Relaxed structures from a DFT study of interstitial H at the Si core of the basal 30° Shockley partial in SiC (P63mc)

They can include metastable forms and reference structures, such as a clean host or a free molecule. Learned potentials proposed many of the starting structures, and made any amorphous part.

The defect in the perfect supercell (C448HSi448, charge +1), relaxed in r2SCAN:
897
Lattice="18.6574 -20.1532 -1.5388 18.6574 20.1532 1.5388 0 0 12.3107" pbc="T T T"
Si 17.761 -17.629 0.01
C 17.769 -15.742 0
Si 15.989 -15.114 0.001
Si 21.325 -15.115 0.002
C 15.992 -13.229 0
C 21.322 -13.23 0
Si 14.214 -12.596 0
Si 19.546 -12.596 0
Si 24.878 -12.596 0
C 14.215 -10.703 0
C 19.546 -10.704 0
C 24.876 -10.702 0
Si 10.662 -10.078 0
Si 15.992 -10.078 0
Si 21.323 -10.078 0
Si 26.653 -10.078 0
C 10.662 -8.189 0
C 15.992 -8.19 0
C 21.322 -8.19 0
C 26.652 -8.19 0
Si 7.109 -7.559 0
Si 12.439 -7.558 0
Si 17.769 -7.558 0
Si 23.099 -7.558 0
Si 28.428 -7.559 0
C 7.107 -5.663 0
C 12.439 -5.664 0
C 17.769 -5.664 0
C 23.099 -5.664 0
C 28.429 -5.664 0
Si 5.333 -5.041 0.001
Si 10.663 -5.04 0
Si 15.993 -5.04 0
Si 21.322 -5.039 0
Si 26.651 -5.04 0
Si 31.979 -5.042 0
C 5.331 -3.151 0
C 10.663 -3.151 0
C 15.993 -3.151 0
C 21.322 -3.151 0
C 26.652 -3.151 0
C 31.981 -3.152 0.001
Si 3.56 -2.521 0.008
Si 8.888 -2.52 0
Si 14.217 -2.52 0
Si 19.546 -2.52 0
Si 24.874 -2.52 0
Si 30.202 -2.521 0
C 3.569 -0.627 0.011
C 8.887 -0.625 0.001
C 14.216 -0.625 0
C 19.546 -0.625 0
C 24.875 -0.625 0
C 30.206 -0.626 0
C 35.527 -0.634 0.006
Si 5.351 0.001 0.006
Si 10.666 -0.001 0
Si 15.993 -0.001 0
Si 21.322 -0.001 0
Si 26.651 -0.001 0
Si 31.978 -0.001 0
Si 37.266 -0.011 0.122
C 18.658 -18.268 1.541
Si 20.436 -17.632 1.542
C 15.103 -15.74 1.539
C 20.434 -15.741 1.539
Si 18.658 -15.114 1.54
C 13.327 -13.228 1.539
C 18.657 -13.229 1.539
C 23.988 -13.228 1.539
Si 16.88 -12.595 1.539
Si 22.212 -12.596 1.539
C 11.55 -10.702 1.539
C 16.88 -10.703 1.539
C 22.211 -10.703 1.539
Si 13.327 -10.078 1.539
Si 18.657 -10.078 1.539
Si 23.988 -10.078 1.539
C 7.996 -8.189 1.539
C 13.327 -8.19 1.539
C 18.657 -8.19 1.539
C 23.987 -8.19 1.539
C 29.317 -8.189 1.539
Si 9.774 -7.559 1.539
Si 15.104 -7.558 1.539
Si 20.434 -7.558 1.539
Si 25.764 -7.558 1.539
C 9.773 -5.664 1.539
C 15.104 -5.664 1.539
C 20.434 -5.664 1.539
C 25.764 -5.664 1.539
C 31.094 -5.664 1.539
Si 7.998 -5.041 1.539
Si 13.328 -5.04 1.539
Si 18.657 -5.039 1.539
Si 23.986 -5.04 1.539
Si 29.315 -5.041 1.539
C 7.997 -3.151 1.539
C 13.328 -3.151 1.539
C 18.657 -3.151 1.539
C 23.987 -3.151 1.539
C 29.317 -3.151 1.539
Si 6.224 -2.521 1.54
Si 11.552 -2.52 1.539
Si 16.881 -2.52 1.539
Si 22.21 -2.52 1.539
Si 27.538 -2.52 1.539
Si 32.865 -2.523 1.541
C 6.226 -0.626 1.542
C 11.552 -0.625 1.539
C 16.881 -0.625 1.539
C 22.211 -0.625 1.539
C 27.54 -0.625 1.539
C 32.867 -0.627 1.54
Si 2.68 0.003 1.548
Si 8.005 -0.001 1.541
Si 13.329 -0.001 1.539
Si 18.658 -0.001 1.539
Si 23.986 -0.001 1.539
Si 29.315 -0.001 1.539
C 2.669 1.886 1.542
C 7.999 1.887 1.54
C 13.328 1.888 1.539
C 18.658 1.888 1.539
C 23.987 1.888 1.539
C 29.317 1.887 1.539
C 34.647 1.886 1.54
Si 4.45 2.521 1.541
Si 9.777 2.519 1.539
Si 15.105 2.519 1.539
Si 20.434 2.519 1.539
Si 25.763 2.519 1.539
Si 31.091 2.519 1.54
C 4.443 4.412 1.539
C 9.774 4.413 1.539
C 15.104 4.414 1.539
C 20.434 4.414 1.539
C 25.765 4.414 1.539
C 31.095 4.413 1.539
Si 7.999 5.038 1.539
Si 13.328 5.037 1.539
Si 18.658 5.037 1.539
Si 23.987 5.037 1.539
Si 29.317 5.038 1.539
C 7.996 6.926 1.539
C 13.327 6.926 1.539
C 18.657 6.927 1.539
C 23.988 6.927 1.539
C 29.319 6.926 1.539
Si 11.55 7.557 1.539
Si 16.881 7.557 1.539
Si 22.211 7.557 1.539
Si 27.541 7.557 1.539
C 11.549 9.452 1.539
C 16.88 9.453 1.539
C 22.211 9.454 1.539
C 27.542 9.452 1.539
Si 13.326 10.074 1.539
Si 18.657 10.075 1.539
Si 23.988 10.076 1.538
C 13.326 11.964 1.539
C 18.657 11.967 1.539
C 23.987 11.967 1.538
Si 15.101 12.593 1.539
Si 20.434 12.594 1.539
C 15.102 14.49 1.539
C 20.433 14.496 1.539
Si 18.656 15.108 1.539
C 18.653 17.017 1.54
Si 16.865 17.623 1.544
C 0.901 -0.637 1.567
Si 34.632 0 1.552
Si 17.764 -17.631 3.078
C 17.768 -15.74 3.078
Si 15.99 -15.114 3.078
Si 21.325 -15.114 3.078
C 15.992 -13.228 3.078
C 21.323 -13.229 3.078
Si 14.214 -12.595 3.078
Si 19.546 -12.595 3.078
Si 24.877 -12.596 3.078
C 14.215 -10.702 3.078
C 19.546 -10.703 3.078
C 24.876 -10.702 3.078
Si 10.662 -10.078 3.078
Si 15.992 -10.077 3.078
Si 21.323 -10.078 3.078
Si 26.653 -10.078 3.078
C 10.662 -8.189 3.078
C 15.992 -8.19 3.078
C 21.322 -8.19 3.078
C 26.652 -8.19 3.078
Si 7.109 -7.559 3.078
Si 12.439 -7.558 3.078
Si 17.769 -7.558 3.078
Si 23.099 -7.558 3.078
Si 28.428 -7.559 3.078
C 7.108 -5.663 3.078
C 12.439 -5.664 3.078
C 17.769 -5.664 3.078
C 23.099 -5.664 3.078
C 28.429 -5.664 3.078
Si 5.334 -5.042 3.078
Si 10.663 -5.04 3.078
Si 15.993 -5.04 3.078
Si 21.322 -5.039 3.078
Si 26.651 -5.04 3.078
Si 31.98 -5.042 3.078
C 5.333 -3.151 3.078
C 10.663 -3.151 3.078
C 15.993 -3.151 3.078
C 21.322 -3.151 3.078
C 26.652 -3.151 3.078
C 31.981 -3.152 3.079
Si 3.56 -2.522 3.081
Si 8.888 -2.52 3.078
Si 14.217 -2.52 3.078
Si 19.546 -2.52 3.078
Si 24.874 -2.52 3.078
Si 30.202 -2.521 3.078
C 3.559 -0.627 3.08
C 8.888 -0.626 3.079
C 14.216 -0.625 3.078
C 19.546 -0.625 3.078
C 24.875 -0.625 3.078
C 30.204 -0.626 3.078
C 35.537 -0.627 3.08
Si 5.34 0 3.08
Si 10.666 -0.001 3.078
Si 15.993 -0.001 3.078
Si 21.322 -0.001 3.078
Si 26.651 -0.001 3.078
Si 31.976 -0.001 3.08
Si 37.31 0 3.098
C 5.334 1.887 3.079
C 10.663 1.887 3.078
C 15.993 1.888 3.078
C 21.323 1.888 3.078
C 26.652 1.888 3.078
C 31.982 1.887 3.078
Si 7.113 2.52 3.078
Si 12.441 2.519 3.078
Si 17.77 2.519 3.078
Si 23.099 2.519 3.078
Si 28.427 2.519 3.078
Si 33.754 2.521 3.08
C 7.109 4.413 3.078
C 12.439 4.414 3.078
C 17.769 4.414 3.078
C 23.1 4.414 3.078
C 28.43 4.413 3.078
Si 5.334 5.039 3.078
Si 10.663 5.038 3.078
Si 15.993 5.037 3.078
Si 21.323 5.037 3.078
Si 26.652 5.037 3.078
Si 31.981 5.038 3.078
C 10.661 6.926 3.078
C 15.992 6.927 3.078
C 21.323 6.927 3.078
C 26.653 6.926 3.078
Si 8.885 7.557 3.078
Si 14.215 7.557 3.078
Si 19.546 7.557 3.078
Si 24.876 7.557 3.078
Si 30.206 7.557 3.078
C 8.884 9.451 3.078
C 14.215 9.452 3.078
C 19.546 9.453 3.078
C 24.876 9.453 3.077
Si 10.661 10.075 3.078
Si 15.991 10.074 3.078
Si 21.323 10.075 3.077
Si 26.654 10.075 3.078
C 15.991 11.965 3.078
C 21.322 11.966 3.077
Si 12.436 12.593 3.078
Si 17.768 12.593 3.078
Si 23.101 12.594 3.078
C 17.768 14.494 3.077
C 23.1 14.491 3.078
Si 15.987 15.109 3.079
Si 21.325 15.109 3.08
C 15.988 17 3.081
C 21.324 17.002 3.08
Si 19.55 17.621 3.091
C 18.658 -18.268 4.615
Si 20.436 -17.632 4.613
C 15.103 -15.74 4.617
C 20.434 -15.741 4.616
Si 18.658 -15.114 4.615
C 13.327 -13.228 4.617
C 18.657 -13.229 4.617
C 23.988 -13.228 4.617
Si 16.88 -12.595 4.617
Si 22.212 -12.596 4.617
C 11.55 -10.702 4.617
C 16.88 -10.703 4.617
C 22.211 -10.703 4.617
Si 13.327 -10.078 4.617
Si 18.657 -10.078 4.617
Si 23.988 -10.078 4.617
C 7.996 -8.189 4.617
C 13.327 -8.19 4.617
C 18.657 -8.19 4.617
C 23.987 -8.19 4.617
C 29.317 -8.19 4.617
Si 9.774 -7.559 4.617
Si 15.104 -7.558 4.617
Si 20.434 -7.558 4.617
Si 25.764 -7.558 4.617
C 9.774 -5.664 4.617
C 15.104 -5.664 4.617
C 20.434 -5.664 4.617
C 25.764 -5.664 4.617
C 31.094 -5.664 4.617
Si 7.999 -5.041 4.617
Si 13.328 -5.04 4.617
Si 18.657 -5.04 4.617
Si 23.986 -5.04 4.617
Si 29.315 -5.041 4.617
C 7.998 -3.151 4.617
C 13.328 -3.151 4.617
C 18.657 -3.151 4.617
C 23.987 -3.151 4.617
C 29.316 -3.152 4.617
Si 6.225 -2.521 4.617
Si 11.552 -2.52 4.617
Si 16.881 -2.52 4.617
Si 22.21 -2.52 4.617
Si 27.538 -2.52 4.617
Si 32.867 -2.522 4.617
C 0.893 -0.629 4.617
C 6.223 -0.626 4.617
C 11.552 -0.625 4.617
C 16.881 -0.625 4.617
C 22.211 -0.625 4.617
C 27.54 -0.625 4.617
C 32.87 -0.626 4.617
Si 2.672 0 4.617
Si 8.003 -0.001 4.617
Si 13.33 -0.001 4.617
Si 18.658 -0.001 4.617
Si 23.986 -0.001 4.617
Si 29.314 -0.001 4.617
Si 34.641 -0.001 4.617
C 2.667 1.886 4.617
C 7.998 1.887 4.617
C 13.328 1.888 4.617
C 18.658 1.888 4.617
C 23.987 1.888 4.617
C 29.317 1.887 4.617
C 34.648 1.886 4.617
Si 4.447 2.52 4.617
Si 9.777 2.519 4.617
Si 15.105 2.519 4.617
Si 20.434 2.519 4.617
Si 25.763 2.519 4.617
Si 31.091 2.52 4.617
C 4.443 4.412 4.617
C 9.774 4.413 4.617
C 15.104 4.414 4.617
C 20.434 4.414 4.617
C 25.765 4.414 4.617
C 31.095 4.413 4.617
Si 7.998 5.038 4.617
Si 13.328 5.037 4.617
Si 18.658 5.037 4.617
Si 23.987 5.037 4.617
Si 29.317 5.038 4.617
C 7.996 6.926 4.617
C 13.327 6.926 4.617
C 18.657 6.927 4.617
C 23.988 6.927 4.616
C 29.319 6.926 4.617
Si 11.55 7.557 4.617
Si 16.881 7.556 4.617
Si 22.211 7.557 4.616
Si 27.541 7.557 4.617
C 11.549 9.451 4.617
C 16.88 9.452 4.617
C 22.211 9.453 4.616
C 27.542 9.452 4.617
Si 13.326 10.074 4.617
Si 18.657 10.074 4.617
Si 23.988 10.075 4.616
C 13.325 11.964 4.617
C 18.657 11.966 4.616
C 23.988 11.965 4.616
Si 15.101 12.592 4.617
Si 20.434 12.592 4.617
C 15.101 14.489 4.617
C 20.434 14.49 4.617
Si 18.656 15.107 4.619
C 18.655 16.998 4.619
Si 16.877 17.629 4.619
Si 17.761 -17.629 6.145
Si 37.31 0 6.136
C 17.769 -15.742 6.156
Si 15.989 -15.114 6.155
Si 21.325 -15.115 6.154
C 15.992 -13.229 6.156
C 21.322 -13.23 6.156
Si 14.214 -12.596 6.155
Si 19.546 -12.596 6.155
Si 24.878 -12.596 6.155
C 14.215 -10.703 6.156
C 19.546 -10.704 6.156
C 24.876 -10.702 6.156
Si 10.662 -10.078 6.156
Si 15.992 -10.078 6.156
Si 21.323 -10.078 6.156
Si 26.653 -10.078 6.156
C 10.662 -8.189 6.156
C 15.992 -8.19 6.156
C 21.322 -8.19 6.156
C 26.652 -8.19 6.156
Si 7.109 -7.559 6.155
Si 12.439 -7.558 6.156
Si 17.769 -7.558 6.155
Si 23.099 -7.558 6.156
Si 28.428 -7.559 6.156
C 7.108 -5.664 6.156
C 12.439 -5.664 6.156
C 17.769 -5.664 6.156
C 23.099 -5.664 6.156
C 28.429 -5.664 6.156
Si 5.334 -5.042 6.155
Si 10.663 -5.04 6.156
Si 15.993 -5.04 6.156
Si 21.322 -5.04 6.155
Si 26.651 -5.04 6.156
Si 31.98 -5.042 6.155
C 5.333 -3.151 6.155
C 10.663 -3.151 6.156
C 15.993 -3.151 6.156
C 21.322 -3.151 6.155
C 26.652 -3.151 6.156
C 31.981 -3.152 6.155
Si 3.56 -2.522 6.152
Si 8.888 -2.52 6.155
Si 14.217 -2.52 6.156
Si 19.546 -2.52 6.155
Si 24.874 -2.52 6.156
Si 30.202 -2.521 6.155
C 3.559 -0.627 6.153
C 8.888 -0.626 6.155
C 14.216 -0.625 6.156
C 19.546 -0.625 6.156
C 24.875 -0.625 6.156
C 30.204 -0.626 6.155
C 35.537 -0.627 6.154
Si 5.339 0 6.153
Si 10.666 -0.001 6.155
Si 15.993 -0.001 6.156
Si 21.322 -0.001 6.156
Si 26.651 -0.001 6.156
Si 31.976 -0.001 6.154
C 5.334 1.887 6.155
C 10.663 1.887 6.155
C 15.993 1.888 6.156
C 21.323 1.888 6.156
C 26.652 1.888 6.156
C 31.982 1.887 6.155
Si 7.113 2.52 6.155
Si 12.441 2.519 6.155
Si 17.77 2.519 6.156
Si 23.099 2.519 6.155
Si 28.427 2.519 6.155
Si 33.754 2.521 6.153
C 7.109 4.413 6.155
C 12.439 4.414 6.156
C 17.769 4.414 6.155
C 23.1 4.414 6.155
C 28.43 4.413 6.156
Si 5.334 5.039 6.155
Si 10.663 5.037 6.155
Si 15.993 5.037 6.155
Si 21.323 5.037 6.155
Si 26.652 5.037 6.155
Si 31.981 5.038 6.155
C 10.661 6.926 6.156
C 15.992 6.926 6.156
C 21.323 6.927 6.155
C 26.653 6.926 6.155
Si 8.885 7.557 6.155
Si 14.215 7.556 6.156
Si 19.546 7.557 6.155
Si 24.876 7.557 6.155
Si 30.206 7.557 6.156
C 8.884 9.451 6.156
C 14.214 9.452 6.155
C 19.546 9.453 6.155
C 24.877 9.452 6.155
Si 10.661 10.075 6.155
Si 15.991 10.073 6.156
Si 21.323 10.074 6.155
Si 26.654 10.075 6.155
C 15.991 11.964 6.155
C 21.323 11.965 6.155
Si 12.436 12.593 6.156
Si 17.767 12.591 6.155
Si 23.101 12.593 6.155
C 17.767 14.488 6.155
C 23.1 14.49 6.155
Si 15.989 15.109 6.155
Si 21.325 15.11 6.155
C 15.989 17.001 6.155
C 21.324 17.001 6.155
Si 19.548 17.627 6.155
C 18.656 -18.282 7.688
Si 20.443 -17.634 7.685
C 15.103 -15.742 7.694
C 20.434 -15.746 7.694
Si 18.658 -15.116 7.693
C 13.327 -13.228 7.694
C 18.657 -13.231 7.695
C 23.988 -13.228 7.694
Si 16.88 -12.596 7.694
Si 22.212 -12.596 7.694
C 11.55 -10.702 7.694
C 16.881 -10.704 7.694
C 22.211 -10.704 7.694
Si 13.327 -10.078 7.694
Si 18.657 -10.078 7.694
Si 23.988 -10.078 7.694
C 7.996 -8.189 7.695
C 13.327 -8.19 7.694
C 18.657 -8.191 7.694
C 23.987 -8.19 7.694
C 29.317 -8.189 7.694
Si 9.774 -7.559 7.695
Si 15.104 -7.558 7.694
Si 20.434 -7.558 7.694
Si 25.764 -7.558 7.694
C 9.773 -5.664 7.695
C 15.104 -5.664 7.694
C 20.434 -5.664 7.694
C 25.764 -5.664 7.694
C 31.094 -5.664 7.694
Si 7.998 -5.041 7.694
Si 13.328 -5.04 7.694
Si 18.657 -5.04 7.694
Si 23.986 -5.04 7.694
Si 29.315 -5.041 7.694
C 7.997 -3.151 7.695
C 13.328 -3.151 7.694
C 18.657 -3.151 7.694
C 23.987 -3.151 7.694
C 29.317 -3.151 7.694
Si 6.224 -2.521 7.693
Si 11.552 -2.52 7.694
Si 16.881 -2.52 7.694
Si 22.21 -2.52 7.694
Si 27.538 -2.52 7.694
Si 32.865 -2.523 7.693
C 0.901 -0.637 7.667
C 6.226 -0.626 7.691
C 11.552 -0.625 7.694
C 16.881 -0.625 7.694
C 22.211 -0.625 7.694
C 27.54 -0.625 7.695
C 32.867 -0.627 7.693
Si 2.68 0.003 7.685
Si 8.005 -0.001 7.693
Si 13.329 -0.001 7.694
Si 18.658 -0.001 7.694
Si 23.986 -0.001 7.694
Si 29.315 -0.001 7.694
Si 34.632 0 7.681
C 2.669 1.886 7.691
C 7.999 1.887 7.694
C 13.328 1.888 7.694
C 18.658 1.888 7.694
C 23.987 1.888 7.694
C 29.317 1.887 7.695
C 34.647 1.886 7.693
Si 4.45 2.521 7.692
Si 9.777 2.519 7.694
Si 15.105 2.519 7.694
Si 20.434 2.519 7.694
Si 25.763 2.519 7.694
Si 31.091 2.519 7.694
C 4.443 4.412 7.694
C 9.774 4.413 7.694
C 15.104 4.414 7.694
C 20.434 4.414 7.694
C 25.765 4.414 7.694
C 31.095 4.413 7.694
Si 7.999 5.038 7.694
Si 13.328 5.037 7.694
Si 18.658 5.037 7.694
Si 23.987 5.037 7.694
Si 29.317 5.038 7.694
C 7.996 6.926 7.694
C 13.327 6.926 7.694
C 18.657 6.927 7.694
C 23.988 6.927 7.694
C 29.319 6.926 7.694
Si 11.55 7.557 7.694
Si 16.881 7.556 7.694
Si 22.211 7.557 7.694
Si 27.541 7.557 7.694
C 11.549 9.451 7.694
C 16.88 9.452 7.694
C 22.211 9.453 7.694
C 27.542 9.452 7.694
Si 13.326 10.074 7.694
Si 18.657 10.074 7.694
Si 23.988 10.075 7.694
C 13.325 11.964 7.694
C 18.657 11.966 7.695
C 23.988 11.965 7.694
Si 15.101 12.592 7.694
Si 20.434 12.592 7.694
C 15.102 14.489 7.694
C 20.434 14.49 7.694
Si 18.656 15.107 7.692
C 18.655 16.998 7.692
Si 16.877 17.629 7.692
Si 37.266 -0.011 9.112
Si 17.754 -17.633 9.233
C 17.77 -15.747 9.233
Si 15.989 -15.116 9.233
Si 21.325 -15.116 9.233
C 15.993 -13.23 9.233
C 21.322 -13.231 9.233
Si 14.214 -12.596 9.233
Si 19.546 -12.597 9.233
Si 24.878 -12.596 9.233
C 14.216 -10.703 9.233
C 19.546 -10.704 9.233
C 24.876 -10.702 9.233
Si 10.662 -10.078 9.233
Si 15.992 -10.078 9.233
Si 21.323 -10.078 9.233
Si 26.653 -10.078 9.233
C 10.662 -8.189 9.233
C 15.992 -8.19 9.233
C 21.322 -8.191 9.233
C 26.652 -8.19 9.233
Si 7.109 -7.559 9.233
Si 12.439 -7.558 9.233
Si 17.769 -7.558 9.233
Si 23.099 -7.558 9.233
Si 28.428 -7.559 9.233
C 7.107 -5.663 9.234
C 12.439 -5.664 9.233
C 17.769 -5.664 9.233
C 23.099 -5.664 9.233
C 28.429 -5.664 9.233
Si 5.333 -5.041 9.232
Si 10.663 -5.04 9.233
Si 15.993 -5.04 9.233
Si 21.322 -5.04 9.233
Si 26.651 -5.04 9.233
Si 31.979 -5.042 9.233
C 5.331 -3.151 9.234
C 10.663 -3.151 9.233
C 15.993 -3.151 9.233
C 21.322 -3.151 9.233
C 26.652 -3.151 9.233
C 31.981 -3.152 9.233
Si 3.56 -2.521 9.226
Si 8.888 -2.52 9.233
Si 14.217 -2.52 9.233
Si 19.546 -2.52 9.233
Si 24.874 -2.52 9.233
Si 30.202 -2.521 9.233
C 3.569 -0.627 9.222
C 8.887 -0.625 9.233
C 14.216 -0.625 9.233
C 19.546 -0.625 9.233
C 24.875 -0.625 9.233
C 30.206 -0.626 9.234
C 35.527 -0.634 9.228
Si 5.351 0.001 9.227
Si 10.666 -0.001 9.233
Si 15.993 -0.001 9.233
Si 21.322 -0.001 9.233
Si 26.651 -0.001 9.233
Si 31.978 -0.001 9.233
C 5.334 1.887 9.232
C 10.663 1.887 9.233
C 15.993 1.888 9.233
C 21.323 1.888 9.233
C 26.652 1.888 9.233
C 31.982 1.886 9.233
Si 7.115 2.521 9.233
Si 12.441 2.519 9.233
Si 17.77 2.519 9.233
Si 23.099 2.519 9.233
Si 28.427 2.519 9.233
Si 33.753 2.52 9.231
C 7.109 4.413 9.233
C 12.439 4.414 9.233
C 17.769 4.414 9.233
C 23.099 4.414 9.233
C 28.43 4.413 9.233
Si 5.334 5.039 9.232
Si 10.663 5.038 9.233
Si 15.993 5.037 9.233
Si 21.323 5.037 9.233
Si 26.652 5.037 9.233
Si 31.981 5.038 9.233
C 10.661 6.926 9.233
C 15.992 6.927 9.233
C 21.323 6.927 9.233
C 26.653 6.926 9.233
Si 8.885 7.557 9.233
Si 14.215 7.557 9.233
Si 19.546 7.557 9.233
Si 24.876 7.557 9.233
Si 30.206 7.557 9.233
C 8.884 9.451 9.233
C 14.215 9.452 9.233
C 19.546 9.453 9.233
C 24.876 9.453 9.233
Si 10.661 10.075 9.233
Si 15.991 10.074 9.233
Si 21.323 10.075 9.233
Si 26.654 10.075 9.233
C 15.991 11.965 9.233
C 21.322 11.966 9.234
Si 12.436 12.593 9.233
Si 17.768 12.593 9.233
Si 23.101 12.594 9.233
C 17.768 14.494 9.234
C 23.1 14.491 9.233
Si 15.987 15.109 9.232
Si 21.325 15.109 9.231
C 15.988 17 9.23
C 21.324 17.002 9.231
Si 19.55 17.621 9.22
C 18.656 -18.282 10.778
Si 20.443 -17.634 10.781
C 15.103 -15.742 10.772
C 20.434 -15.746 10.772
Si 18.658 -15.116 10.773
C 13.327 -13.228 10.772
C 18.657 -13.231 10.772
C 23.988 -13.228 10.772
Si 16.88 -12.596 10.772
Si 22.212 -12.596 10.772
C 11.55 -10.702 10.772
C 16.881 -10.704 10.772
C 22.211 -10.704 10.772
Si 13.327 -10.078 10.772
Si 18.657 -10.078 10.772
Si 23.988 -10.078 10.772
C 7.996 -8.189 10.772
C 13.327 -8.19 10.772
C 18.657 -8.191 10.772
C 23.987 -8.19 10.772
C 29.318 -8.189 10.772
Si 9.774 -7.559 10.772
Si 15.104 -7.558 10.772
Si 20.434 -7.558 10.772
Si 25.764 -7.558 10.772
C 9.773 -5.663 10.772
C 15.104 -5.664 10.772
C 20.434 -5.664 10.772
C 25.764 -5.664 10.772
C 31.094 -5.664 10.772
Si 7.998 -5.041 10.772
Si 13.328 -5.04 10.772
Si 18.657 -5.039 10.772
Si 23.986 -5.04 10.772
Si 29.315 -5.041 10.772
C 7.997 -3.151 10.772
C 13.328 -3.151 10.772
C 18.657 -3.151 10.772
C 23.987 -3.151 10.772
C 29.317 -3.151 10.772
Si 6.224 -2.521 10.772
Si 11.552 -2.52 10.772
Si 16.881 -2.52 10.772
Si 22.21 -2.52 10.772
Si 27.538 -2.52 10.772
Si 32.864 -2.522 10.772
C 0.916 -0.578 10.772
C 6.224 -0.625 10.772
C 11.552 -0.625 10.772
C 16.881 -0.625 10.772
C 22.211 -0.625 10.772
C 27.541 -0.625 10.772
C 32.874 -0.626 10.772
Si 2.754 0 10.772
Si 8.004 -0.001 10.772
Si 13.329 -0.001 10.772
Si 18.658 -0.001 10.772
Si 23.986 -0.001 10.772
Si 29.315 -0.001 10.772
Si 34.641 0.003 10.772
H 0.641 0.499 10.772
C 2.67 1.88 10.772
C 7.999 1.887 10.772
C 13.328 1.888 10.772
C 18.658 1.888 10.772
C 23.987 1.888 10.772
C 29.317 1.887 10.772
C 34.645 1.885 10.772
Si 4.454 2.524 10.772
Si 9.777 2.519 10.772
Si 15.105 2.519 10.772
Si 20.434 2.519 10.772
Si 25.763 2.519 10.772
Si 31.091 2.519 10.772
C 4.443 4.413 10.772
C 9.774 4.413 10.772
C 15.104 4.414 10.772
C 20.434 4.414 10.772
C 25.765 4.414 10.772
C 31.095 4.412 10.772
Si 7.999 5.038 10.772
Si 13.328 5.037 10.772
Si 18.658 5.037 10.772
Si 23.987 5.037 10.772
Si 29.316 5.038 10.772
C 7.996 6.926 10.772
C 13.327 6.926 10.772
C 18.657 6.927 10.772
C 23.988 6.927 10.772
C 29.319 6.926 10.772
Si 11.55 7.557 10.772
Si 16.881 7.557 10.772
Si 22.211 7.557 10.772
Si 27.541 7.557 10.772
C 11.549 9.452 10.772
C 16.88 9.453 10.772
C 22.211 9.454 10.772
C 27.542 9.452 10.772
Si 13.326 10.074 10.772
Si 18.657 10.075 10.772
Si 23.988 10.076 10.772
C 13.326 11.964 10.772
C 18.657 11.967 10.772
C 23.987 11.967 10.773
Si 15.101 12.593 10.772
Si 20.434 12.594 10.772
C 15.102 14.49 10.772
C 20.433 14.496 10.772
Si 18.656 15.108 10.772
C 18.653 17.017 10.771
Si 16.865 17.623 10.768
C 5.334 1.887 12.312
C 10.663 1.887 12.311
C 15.993 1.888 12.311
C 21.323 1.888 12.311
C 26.652 1.888 12.311
C 31.982 1.886 12.311
Si 7.115 2.521 12.311
Si 12.441 2.519 12.311
Si 17.77 2.519 12.311
Si 23.099 2.519 12.311
Si 28.427 2.519 12.311
Si 33.753 2.52 12.313
C 7.109 4.413 12.311
C 12.439 4.414 12.311
C 17.769 4.414 12.311
C 23.099 4.414 12.311
C 28.43 4.413 12.311
Si 5.334 5.039 12.312
Si 10.663 5.038 12.311
Si 15.993 5.037 12.311
Si 21.322 5.037 12.311
Si 26.652 5.037 12.311
Si 31.981 5.038 12.311
C 10.661 6.926 12.311
C 15.992 6.927 12.311
C 21.323 6.927 12.311
C 26.653 6.926 12.311
Si 8.885 7.557 12.311
Si 14.215 7.557 12.311
Si 19.546 7.557 12.311
Si 24.876 7.557 12.311
Si 30.206 7.557 12.311
C 8.884 9.451 12.311
C 14.215 9.452 12.311
C 19.546 9.454 12.311
C 24.877 9.453 12.311
Si 10.661 10.075 12.311
Si 15.991 10.074 12.311
Si 21.323 10.075 12.311
Si 26.654 10.075 12.311
C 15.991 11.966 12.311
C 21.322 11.967 12.311
Si 12.436 12.594 12.311
Si 17.767 12.593 12.311
Si 23.098 12.597 12.311
C 17.767 14.494 12.311
C 23.095 14.499 12.311
Si 15.986 15.108 12.311
Si 21.318 15.116 12.311
C 15.988 17.002 12.311
C 21.309 17.03 12.311
Si 19.526 17.604 12.311
